Relaxed structures: amorphous Al0.7Ho0.3O1.5 on GaN

The learned potential PET-MAD made the insulator by melting and quenching. DFT then relaxed each cell, the stacks only partly.

A periodic stack with two interfaces, and hydrogen caps where the channel is cut (Al35Ga120H18Ho15N120O84), relaxed in r2SCAN:
392
Lattice="9.5674 5.5237 0 -9.5674 5.5237 0 0 0 46.5505" pbc="T T T"
Ga 1.591 2.781 0.027
Ga -3.19 5.52 0.004
Ga -1.599 8.338 0.037
Ga 1.627 8.337 0.004
Ga -4.803 2.798 0.089
Ga -6.38 5.566 0.051
N -3.2 1.878 0.65
N -0.024 1.904 0.619
N 1.554 4.64 0.574
N 4.765 4.636 0.592
N -7.996 4.651 0.637
N 7.966 4.677 0.645
N -3.196 7.377 0.631
N 0.021 7.399 0.611
N 3.187 7.362 0.644
N 3.198 1.888 0.668
N -4.809 4.63 0.668
N -1.614 4.616 0.679
Ga -3.185 1.844 2.599
Ga -0.006 1.85 2.582
Ga 3.193 1.849 2.606
Ga -7.981 4.609 2.587
Ga -4.785 4.61 2.61
Ga -1.594 4.603 2.602
Ga 1.585 4.612 2.56
Ga 4.781 4.608 2.567
Ga 7.974 4.618 2.588
Ga -3.193 7.365 2.587
Ga 0.005 7.366 2.571
Ga 3.186 7.359 2.598
N 0 0 3.237
N -4.784 2.762 3.237
N -1.595 2.762 3.237
N 1.595 2.762 3.237
N 4.784 2.762 3.237
N -6.378 5.524 3.237
N -3.189 5.524 3.237
N 0 5.524 3.237
N 3.189 5.524 3.237
N 6.378 5.524 3.237
N -1.595 8.286 3.237
N 1.595 8.286 3.237
Ga 0 0 5.194
Ga -4.784 2.762 5.194
Ga -1.595 2.762 5.194
Ga 1.595 2.762 5.194
Ga 4.784 2.762 5.194
Ga -6.378 5.524 5.194
Ga -3.189 5.524 5.194
Ga 0 5.524 5.194
Ga 3.189 5.524 5.194
Ga 6.378 5.524 5.194
Ga -1.595 8.286 5.194
Ga 1.595 8.286 5.194
N -3.189 1.841 5.835
N 0 1.841 5.835
N 3.189 1.841 5.835
N -7.973 4.603 5.835
N -4.784 4.603 5.835
N -1.595 4.603 5.835
N 1.595 4.603 5.835
N 4.784 4.603 5.835
N 7.973 4.603 5.835
N -3.189 7.365 5.835
N 0 7.365 5.835
N 3.189 7.365 5.835
Ga -3.189 1.841 7.791
Ga 0 1.841 7.791
Ga 3.189 1.841 7.791
Ga -7.973 4.603 7.791
Ga -4.784 4.603 7.791
Ga -1.595 4.603 7.791
Ga 1.595 4.603 7.791
Ga 4.784 4.603 7.791
Ga 7.973 4.603 7.791
Ga -3.189 7.365 7.791
Ga 0 7.365 7.791
Ga 3.189 7.365 7.791
N 0 0 8.432
N -4.784 2.762 8.432
N -1.595 2.762 8.432
N 1.595 2.762 8.432
N 4.784 2.762 8.432
N -6.378 5.524 8.432
N -3.189 5.524 8.432
N 0 5.524 8.432
N 3.189 5.524 8.432
N 6.378 5.524 8.432
N -1.595 8.286 8.432
N 1.595 8.286 8.432
Ga 0 0 10.389
Ga -4.784 2.762 10.389
Ga -1.595 2.762 10.389
Ga 1.595 2.762 10.389
Ga 4.784 2.762 10.389
Ga -6.378 5.524 10.389
Ga -3.189 5.524 10.389
Ga 0 5.524 10.389
Ga 3.189 5.524 10.389
Ga 6.378 5.524 10.389
Ga -1.595 8.286 10.389
Ga 1.595 8.286 10.389
N -3.189 1.841 11.029
N 0 1.841 11.029
N 3.189 1.841 11.029
N -7.973 4.603 11.029
N -4.784 4.603 11.029
N -1.595 4.603 11.029
N 1.595 4.603 11.029
N 4.784 4.603 11.029
N 7.973 4.603 11.029
N -3.189 7.365 11.029
N 0 7.365 11.029
N 3.189 7.365 11.029
H -3.189 1.841 12.049
H 0 1.841 12.049
H 3.189 1.841 12.049
H -7.973 4.603 12.049
H -1.595 4.603 12.049
H 4.784 4.603 12.049
H -3.189 7.365 12.049
H 0 7.365 12.049
H 3.189 7.365 12.049
H -3.189 1.841 16.009
H 0 1.841 16.009
H 3.189 1.841 16.009
H -7.973 4.603 16.009
H -1.595 4.603 16.009
H 4.784 4.603 16.009
H -3.189 7.365 16.009
H 0 7.365 16.009
H 3.189 7.365 16.009
N -3.189 1.841 17.029
N 0 1.841 17.029
N 3.189 1.841 17.029
N -7.973 4.603 17.029
N -4.784 4.603 17.029
N -1.595 4.603 17.029
N 1.595 4.603 17.029
N 4.784 4.603 17.029
N 7.973 4.603 17.029
N -3.189 7.365 17.029
N 0 7.365 17.029
N 3.189 7.365 17.029
Ga 0 0 17.669
Ga -4.784 2.762 17.669
Ga -1.595 2.762 17.669
Ga 1.595 2.762 17.669
Ga 4.784 2.762 17.669
Ga -6.378 5.524 17.669
Ga -3.189 5.524 17.669
Ga 0 5.524 17.669
Ga 3.189 5.524 17.669
Ga 6.378 5.524 17.669
Ga -1.595 8.286 17.669
Ga 1.595 8.286 17.669
N 0 0 19.626
N -4.784 2.762 19.626
N -1.595 2.762 19.626
N 1.595 2.762 19.626
N 4.784 2.762 19.626
N -6.378 5.524 19.626
N -3.189 5.524 19.626
N 0 5.524 19.626
N 3.189 5.524 19.626
N 6.378 5.524 19.626
N -1.595 8.286 19.626
N 1.595 8.286 19.626
Ga -3.189 1.841 20.266
Ga 0 1.841 20.266
Ga 3.189 1.841 20.266
Ga -7.973 4.603 20.266
Ga -4.784 4.603 20.266
Ga -1.595 4.603 20.266
Ga 1.595 4.603 20.266
Ga 4.784 4.603 20.266
Ga 7.973 4.603 20.266
Ga -3.189 7.365 20.266
Ga 0 7.365 20.266
Ga 3.189 7.365 20.266
N -3.189 1.841 22.223
N 0 1.841 22.223
N 3.189 1.841 22.223
N -7.973 4.603 22.223
N -4.784 4.603 22.223
N -1.595 4.603 22.223
N 1.595 4.603 22.223
N 4.784 4.603 22.223
N 7.973 4.603 22.223
N -3.189 7.365 22.223
N 0 7.365 22.223
N 3.189 7.365 22.223
Ga 0 0 22.863
Ga -4.784 2.762 22.863
Ga -1.595 2.762 22.863
Ga 1.595 2.762 22.863
Ga 4.784 2.762 22.863
Ga -6.378 5.524 22.863
Ga -3.189 5.524 22.863
Ga 0 5.524 22.863
Ga 3.189 5.524 22.863
Ga 6.378 5.524 22.863
Ga -1.595 8.286 22.863
Ga 1.595 8.286 22.863
N 0 0 24.82
N -4.784 2.762 24.82
N -1.595 2.762 24.82
N 1.595 2.762 24.82
N 4.784 2.762 24.82
N -6.378 5.524 24.82
N -3.189 5.524 24.82
N 0 5.524 24.82
N 3.189 5.524 24.82
N 6.378 5.524 24.82
N -1.595 8.286 24.82
N 1.595 8.286 24.82
Ga 1.587 10.125 25.449
Ga -3.178 1.849 25.464
Ga -0.005 1.834 25.502
Ga -4.779 4.601 25.452
Ga -1.6 4.6 25.504
Ga 1.58 4.597 25.465
Ga 4.796 4.596 25.459
Ga -6.374 7.362 25.465
Ga -3.187 7.359 25.48
Ga -0.002 7.357 25.465
Ga 3.199 7.365 25.488
Ga -1.589 10.124 25.465
N -3.14 1.857 27.401
N -4.78 4.575 27.374
N 1.561 4.557 27.412
N 4.829 4.569 27.402
N -6.357 7.326 27.407
N -3.165 7.336 27.439
N 0.008 7.327 27.402
N -1.58 10.1 27.405
N 1.577 10.087 27.376
N 0 1.788 27.493
N -1.611 4.586 27.464
N 3.236 7.328 27.501
Ga -4.695 2.771 28.047
Ga 3.194 5.421 27.982
Ga -6.386 5.471 27.998
Ga 6.405 5.541 28.024
Ga -1.573 8.265 28.036
Ga 1.585 8.256 28.03
Ga 1.611 2.707 28.062
Ga -3.223 5.502 28.115
Ga -0.013 5.5 28.11
Ga -4.752 8.241 28.071
Ga 0.012 10.97 28.095
Ga -1.568 2.762 28.161
O -6.481 4.972 29.759
O 3.19 5.152 29.809
O 6.782 5.821 29.793
O 1.799 2.626 29.899
O 4.696 2.733 29.91
O -3.634 5.503 29.904
O -0.227 5.644 29.936
O 1.496 8.172 29.881
O -1.5 8.414 29.904
O -4.424 2.819 29.972
O -1.475 2.879 30.044
O 0.096 10.678 30.009
Al 3.228 3.52 30.512
Al -4.95 4.52 30.684
Al 7.905 4.697 30.697
Ho 3.378 7.117 30.783
Al -0.48 7.203 30.843
Al 1.674 9.797 30.791
Al -2.83 1.927 31.055
Al -1.272 4.486 31.28
Ho 0.413 1.741 31.427
Ho -3.6 7.268 31.525
O -1.695 6.208 31.797
O 3.175 9.073 31.765
O 8.017 6.261 31.872
O -2.662 9.437 31.957
O -2.641 3.474 32.147
O 0.159 3.803 32.141
O 3.241 3.462 32.231
O -4.953 5.534 32.165
O -7.915 5.551 32.163
O 5.526 6.663 32.243
O 0.276 8.062 32.169
O 2.93 6.291 32.555
Al -6.429 4.911 32.916
Al 6.643 5.35 32.958
Ho 1.671 4.85 33.412
Al 4.137 3.345 33.749
Al 4.289 6.482 33.741
O -4.402 7.494 33.706
Al -0.216 7.661 33.795
Al -2.874 3.477 33.922
O 5.131 4.831 33.94
O 0.176 6.065 34.423
O -1.909 7.89 34.362
O -4.459 2.591 34.471
O 7.704 5.49 34.484
O -6.679 4.418 34.649
O -2.712 5.077 34.638
Al -3.207 6.745 34.725
O -1.42 2.84 34.777
O 2.655 3.185 34.751
O 0.107 9.139 34.831
O 3.026 6.104 34.951
O 0.864 0.924 35.249
Al -1.653 9.402 35.24
Al -0.958 1.268 35.356
Al 1.301 10.242 35.449
Al -5.497 3.408 35.686
Al 1.92 2.218 36.028
Ho -0.639 4.738 35.964
O -3.492 6.974 36.423
Al 2.697 6.083 36.634
O -4.829 4.529 36.779
O 3.112 7.893 36.838
O -2.314 9.478 36.846
O 0.718 3.178 36.944
O -1.213 1.131 37.07
O 1.112 9.937 37.18
O 3.533 4.681 37.311
O -6.432 7.241 37.282
Al -3.539 5.485 37.383
O 1.014 5.923 37.362
Ho 5.228 3.249 37.504
O -2.043 4.564 37.614
Al 2.263 8.914 38.024
Ho -0.951 10.396 38.345
Ho -1.327 2.645 38.544
Al -5.915 6.115 38.685
Ho 2.253 3.441 38.756
O -4.131 6.338 38.87
O -6.352 4.439 39.068
Al 0.814 6.286 39.089
O 1.603 7.841 39.267
O 4.419 3.497 39.488
O 7.273 6.518 39.582
O -1.583 8.917 39.787
O -6.828 6.993 39.901
O 0.293 2.533 39.971
O 1.629 5.019 40.072
O -0.662 5.933 40.077
O 0.487 10.646 40.123
Al 1.201 1.135 40.599
Ho -2.519 7.033 40.602
Ho 2.581 8.973 40.961
Al 4.486 3.686 41.186
Al 6.727 6.149 41.186
Al -0.583 9.541 41.213
Al 0.262 4.923 41.286
O 5.499 5.027 41.654
O -4.26 7.863 41.986
O 8.101 5.368 42.075
O 0.875 9.044 42.139
O -1.523 8.237 42.193
O -2.628 5.593 42.333
O 1.35 1.202 42.38
O -2.935 1.959 42.376
O 3.152 4.095 42.376
O -0.599 3.896 42.463
O 1.022 6.012 42.46
O 3.368 7.361 42.494
O -5.81 4.409 42.563
Al 2.69 5.808 42.842
Ho -0.733 1.794 42.996
Ho -4.548 6.046 43.24
Ho 6.624 3.872 43.335
Ho 0.027 7.634 43.592
Al -1.733 4.772 43.681
Al 3.351 8.657 43.727
Al -7.818 6.378 44.046
Al 6.152 7.445 44.044
Al 3.221 3.576 44.07
O -1.93 2.882 44.643
O 4.74 2.859 44.635
O 3.034 5.275 44.606
O 0.178 0.445 44.7
O 1.887 2.594 44.687
O -0.507 5.645 44.7
O -6.394 5.655 44.749
O 6.359 5.804 44.678
O 1.89 8.354 44.719
O -3.204 5.295 44.758
O 4.751 8.236 44.753
O -1.585 8.563 44.81
Ga -0.021 0.056 46.501
Ga -1.629 2.818 46.543
Ga 4.801 2.777 46.538
Ga -0.083 5.555 46.48
Ga 3.156 5.556 46.486
Ga 6.371 5.567 46.529

A periodic stack with two interfaces, and hydrogen caps where the channel is cut (Al35Ga120H18Ho15N120O84), relaxed in r2SCAN:
392
Lattice="9.5674 5.5237 0 -9.5674 5.5237 0 0 0 46.9706" pbc="T T T"
Ga -1.596 2.812 0.002
Ga -1.642 8.295 0.025
Ga 1.565 8.313 0.05
Ga -4.818 2.854 0.127
Ga -3.184 5.534 0.054
Ga -0.016 5.528 0.107
N 4.791 4.647 0.55
N 0.008 1.887 0.578
N 3.224 1.873 0.63
N -7.961 4.646 0.594
N 1.597 4.58 0.621
N 7.923 4.652 0.595
N 3.165 7.396 0.646
N -3.19 1.902 0.653
N -1.6 4.616 0.683
N -4.789 4.682 0.719
N -3.186 7.367 0.669
N -0.028 7.388 0.686
Ga 4.79 4.608 2.546
Ga -3.183 1.843 2.596
Ga 3.195 1.846 2.566
Ga 0.007 1.852 2.56
Ga -7.965 4.614 2.571
Ga -4.788 4.623 2.627
Ga -1.599 4.602 2.62
Ga 1.599 4.588 2.578
Ga 7.961 4.614 2.564
Ga -3.192 7.367 2.602
Ga -0.007 7.37 2.617
Ga 3.183 7.366 2.604
N 0 0 3.237
N -4.784 2.762 3.237
N -1.595 2.762 3.237
N 1.595 2.762 3.237
N 4.784 2.762 3.237
N -6.378 5.524 3.237
N -3.189 5.524 3.237
N 0 5.524 3.237
N 3.189 5.524 3.237
N 6.378 5.524 3.237
N -1.595 8.286 3.237
N 1.595 8.286 3.237
Ga 0 0 5.194
Ga -4.784 2.762 5.194
Ga -1.595 2.762 5.194
Ga 1.595 2.762 5.194
Ga 4.784 2.762 5.194
Ga -6.378 5.524 5.194
Ga -3.189 5.524 5.194
Ga 0 5.524 5.194
Ga 3.189 5.524 5.194
Ga 6.378 5.524 5.194
Ga -1.595 8.286 5.194
Ga 1.595 8.286 5.194
N -3.189 1.841 5.835
N 0 1.841 5.835
N 3.189 1.841 5.835
N -7.973 4.603 5.835
N -4.784 4.603 5.835
N -1.595 4.603 5.835
N 1.595 4.603 5.835
N 4.784 4.603 5.835
N 7.973 4.603 5.835
N -3.189 7.365 5.835
N 0 7.365 5.835
N 3.189 7.365 5.835
Ga -3.189 1.841 7.791
Ga 0 1.841 7.791
Ga 3.189 1.841 7.791
Ga -7.973 4.603 7.791
Ga -4.784 4.603 7.791
Ga -1.595 4.603 7.791
Ga 1.595 4.603 7.791
Ga 4.784 4.603 7.791
Ga 7.973 4.603 7.791
Ga -3.189 7.365 7.791
Ga 0 7.365 7.791
Ga 3.189 7.365 7.791
N 0 0 8.432
N -4.784 2.762 8.432
N -1.595 2.762 8.432
N 1.595 2.762 8.432
N 4.784 2.762 8.432
N -6.378 5.524 8.432
N -3.189 5.524 8.432
N 0 5.524 8.432
N 3.189 5.524 8.432
N 6.378 5.524 8.432
N -1.595 8.286 8.432
N 1.595 8.286 8.432
Ga 0 0 10.389
Ga -4.784 2.762 10.389
Ga -1.595 2.762 10.389
Ga 1.595 2.762 10.389
Ga 4.784 2.762 10.389
Ga -6.378 5.524 10.389
Ga -3.189 5.524 10.389
Ga 0 5.524 10.389
Ga 3.189 5.524 10.389
Ga 6.378 5.524 10.389
Ga -1.595 8.286 10.389
Ga 1.595 8.286 10.389
N -3.189 1.841 11.029
N 0 1.841 11.029
N 3.189 1.841 11.029
N -7.973 4.603 11.029
N -4.784 4.603 11.029
N -1.595 4.603 11.029
N 1.595 4.603 11.029
N 4.784 4.603 11.029
N 7.973 4.603 11.029
N -3.189 7.365 11.029
N 0 7.365 11.029
N 3.189 7.365 11.029
H -3.189 1.841 12.049
H 0 1.841 12.049
H 3.189 1.841 12.049
H -7.973 4.603 12.049
H -1.595 4.603 12.049
H 4.784 4.603 12.049
H -3.189 7.365 12.049
H 0 7.365 12.049
H 3.189 7.365 12.049
H -3.189 1.841 16.009
H 0 1.841 16.009
H 3.189 1.841 16.009
H -7.973 4.603 16.009
H -1.595 4.603 16.009
H 4.784 4.603 16.009
H -3.189 7.365 16.009
H 0 7.365 16.009
H 3.189 7.365 16.009
N -3.189 1.841 17.029
N 0 1.841 17.029
N 3.189 1.841 17.029
N -7.973 4.603 17.029
N -4.784 4.603 17.029
N -1.595 4.603 17.029
N 1.595 4.603 17.029
N 4.784 4.603 17.029
N 7.973 4.603 17.029
N -3.189 7.365 17.029
N 0 7.365 17.029
N 3.189 7.365 17.029
Ga 0 0 17.669
Ga -4.784 2.762 17.669
Ga -1.595 2.762 17.669
Ga 1.595 2.762 17.669
Ga 4.784 2.762 17.669
Ga -6.378 5.524 17.669
Ga -3.189 5.524 17.669
Ga 0 5.524 17.669
Ga 3.189 5.524 17.669
Ga 6.378 5.524 17.669
Ga -1.595 8.286 17.669
Ga 1.595 8.286 17.669
N 0 0 19.626
N -4.784 2.762 19.626
N -1.595 2.762 19.626
N 1.595 2.762 19.626
N 4.784 2.762 19.626
N -6.378 5.524 19.626
N -3.189 5.524 19.626
N 0 5.524 19.626
N 3.189 5.524 19.626
N 6.378 5.524 19.626
N -1.595 8.286 19.626
N 1.595 8.286 19.626
Ga -3.189 1.841 20.266
Ga 0 1.841 20.266
Ga 3.189 1.841 20.266
Ga -7.973 4.603 20.266
Ga -4.784 4.603 20.266
Ga -1.595 4.603 20.266
Ga 1.595 4.603 20.266
Ga 4.784 4.603 20.266
Ga 7.973 4.603 20.266
Ga -3.189 7.365 20.266
Ga 0 7.365 20.266
Ga 3.189 7.365 20.266
N -3.189 1.841 22.223
N 0 1.841 22.223
N 3.189 1.841 22.223
N -7.973 4.603 22.223
N -4.784 4.603 22.223
N -1.595 4.603 22.223
N 1.595 4.603 22.223
N 4.784 4.603 22.223
N 7.973 4.603 22.223
N -3.189 7.365 22.223
N 0 7.365 22.223
N 3.189 7.365 22.223
Ga 0 0 22.863
Ga -4.784 2.762 22.863
Ga -1.595 2.762 22.863
Ga 1.595 2.762 22.863
Ga 4.784 2.762 22.863
Ga -6.378 5.524 22.863
Ga -3.189 5.524 22.863
Ga 0 5.524 22.863
Ga 3.189 5.524 22.863
Ga 6.378 5.524 22.863
Ga -1.595 8.286 22.863
Ga 1.595 8.286 22.863
N 0 0 24.82
N -4.784 2.762 24.82
N -1.595 2.762 24.82
N 1.595 2.762 24.82
N 4.784 2.762 24.82
N -6.378 5.524 24.82
N -3.189 5.524 24.82
N 0 5.524 24.82
N 3.189 5.524 24.82
N 6.378 5.524 24.82
N -1.595 8.286 24.82
N 1.595 8.286 24.82
Ga 3.181 1.84 25.445
Ga 4.779 4.607 25.449
Ga -3.185 7.361 25.447
Ga -3.187 1.843 25.511
Ga 0.003 1.846 25.477
Ga -4.772 4.58 25.465
Ga -1.605 4.586 25.458
Ga 1.595 4.6 25.474
Ga 7.98 4.607 25.484
Ga -0.005 7.373 25.45
Ga 3.197 7.363 25.488
Ga 1.592 10.116 25.495
N 0.042 1.84 27.41
N -4.744 4.5 27.415
N -1.635 4.535 27.393
N 1.571 4.593 27.449
N 4.764 4.588 27.383
N -6.388 7.332 27.383
N -3.19 7.343 27.379
N 3.205 7.32 27.445
N -0.039 7.369 27.379
N 6.392 7.325 27.482
N -1.556 10.138 27.461
N 1.614 10.065 27.488
Ga -6.314 5.48 27.973
Ga -3.192 5.482 28.019
Ga -0.077 5.509 27.955
Ga -4.789 8.272 27.951
Ga 0.042 0.03 28.101
Ga 1.625 2.747 28.092
Ga 3.175 5.485 28.073
Ga 6.382 5.475 28.061
Ga 1.576 8.169 28.084
Ga -1.616 8.296 28.062
Ga -1.567 2.718 28.155
Ga 4.794 8.196 28.193
O -0.424 5.736 29.723
O -5.961 5.368 29.784
O -4.935 8.14 29.793
O 0.402 0.285 29.93
O -1.275 2.576 29.931
O 6.115 5.131 29.852
O -3.25 5.756 29.896
O 1.562 7.985 29.924
O -1.919 8.269 29.911
O 1.698 2.796 30.002
O 3.161 5.361 29.972
O 4.797 7.728 30.043
Al -4.775 6.512 30.53
Al 0.178 1.943 30.622
Al -1.766 6.585 30.555
Al 4.753 5.854 30.717
Ho 1.878 9.922 30.756
Al -3.172 9.203 31.023
Al 3.254 3.153 31.091
Ho 1.236 5.893 31.151
Al -4.713 2.81 31.747
O 4.685 4.188 31.757
O -5.946 6.993 31.804
O -3.26 7.412 31.904
O 7.436 4.703 32.122
O -0.8 6.459 32.071
O -6.202 3.593 32.272
O 5.098 6.648 32.31
O 0.05 1.935 32.391
O 2.179 3.867 32.429
O 0.727 9.219 32.506
O -3.33 3.423 32.615
O 2.294 6.636 32.869
Ho -2.212 1.39 33.138
Al -0.819 9.694 33.113
Al -2.051 6.922 33.163
Al 2.086 8.32 33.247
Al 1.245 2.712 33.54
Ho 3.745 5.189 33.648
Ho -5.097 6.575 33.741
O -2.852 5.79 34.144
O -1.619 8.374 34.101
Al -3.352 4.121 34.246
O 8.752 5.496 34.274
O 2.53 1.762 34.458
O 0.36 3.614 34.732
O -5.012 4.578 34.782
O 5.824 5.388 34.901
O 1.713 8.437 34.922
O -2.418 2.823 35.013
O -4.384 8.231 35.023
Al -2.987 9.277 35.155
O 2.847 4.569 35.556
Al 1.13 4.445 36.026
Al 8.981 5.269 35.981
Ho -6.353 3.798 36.231
O 3.997 7.372 36.158
Ho 0.021 7.987 36.156
Ho 3.356 2.559 36.372
Al 5.242 6.242 36.398
O -1.729 9.47 36.373
Al -1.698 2.508 36.602
O 0.175 5.783 36.731
O 0.813 10.004 36.737
O -0.484 1.258 36.785
O 6.516 7.142 37.302
O 1.476 3.207 37.386
O -6.52 5.836 37.507
O 5.415 4.953 37.729
O -1.257 3.661 37.91
O -4.866 7.697 38.181
Ho -8.566 6.011 38.325
O 0.536 7.749 38.277
Al -0.125 6.113 38.492
Al 0.426 3.497 38.747
O -4.14 4.669 38.675
Al -5.227 6.033 38.717
Al 6.445 6.117 38.72
Al 5.141 3.684 38.925
Al -2.48 4.358 39.088
O 0.758 5.003 39.548
O 7.958 5.798 39.533
O -1.619 5.87 39.452
Al 1.402 8.303 39.684
O 0.313 2.113 39.785
O 5.297 6.641 39.879
O 1.493 10.11 39.956
O 3.867 4.18 40.075
O 2.809 7.335 40.12
O -3.177 8.892 40.095
O -2.396 3.112 40.371
O -5.823 6.143 40.406
Al 3.805 5.878 40.512
Al -1.258 1.733 40.558
O 0.188 7.909 40.904
Ho -4.691 2.767 41.297
Al -7.088 5.321 41.383
Ho -1.593 9.696 41.373
Ho -0.378 5.68 41.547
Ho -4.78 7.933 41.46
O -1.186 0.883 42.088
O 2.836 9.229 42.081
O 4.342 6.276 42.206
Al 1.315 8.272 42.303
O -7.521 6.425 42.704
O -3.167 8.888 42.813
O -0.439 3.93 42.929
O 1.288 6.604 42.858
O 0.055 9.332 42.923
O 3.518 3.174 42.965
O -3.743 3.513 43.144
O -1.789 6.3 43.115
O -4.578 6.415 43.202
Ho 0.176 1.784 43.598
Ho 4.614 4.799 43.812
Al -6.273 7.185 43.995
Al -3.019 7.454 44.002
Al -1.411 4.822 44.182
Al -4.539 4.857 44.265
Al -3.374 2.372 44.508
Al 1.387 6.381 44.563
Al -0.206 9.234 44.603
O 1.849 2.32 45.049
O 6.08 6.174 45.017
O -1.739 2.979 45.061
O -3.002 5.494 45.142
O -5.97 5.658 45.096
O 2.913 5.676 45.12
O -4.501 8.236 45.091
O -1.661 8.326 45.125
O -0.126 10.925 45.124
O -0.022 5.479 45.213
O 1.171 8.117 45.175
O -4.68 3.237 45.32
Ga 1.656 2.739 46.839
Ga -6.343 5.573 46.909
Ga 6.355 5.637 46.85
Ga -4.741 8.286 46.91
Ga -0.017 0.046 46.951
Ga 3.163 5.552 46.963
